Relaxed crystal structures

Y3IrAl3Ge2 (P-62m), relaxed in r2SCAN:
{"group": "P-62m", "cell": {"a": 6.956, "c": 4.227}, "sites": [["Y", "3f", 0.4145, 0, 0], ["Ir", "1a", 0, 0, 0], ["Al", "3g", 0.7729, 0, 0.5], ["Ge", "2d", "1/3", "2/3", 0.5]]}

Y3PdAl3Ge2 (P-62m), relaxed in r2SCAN:
{"group": "P-62m", "cell": {"a": 6.967, "c": 4.248}, "sites": [["Y", "3f", 0.4146, 0, 0], ["Pd", "1a", 0, 0, 0], ["Al", "3g", 0.7683, 0, 0.5], ["Ge", "2d", "1/3", "2/3", 0.5]]}
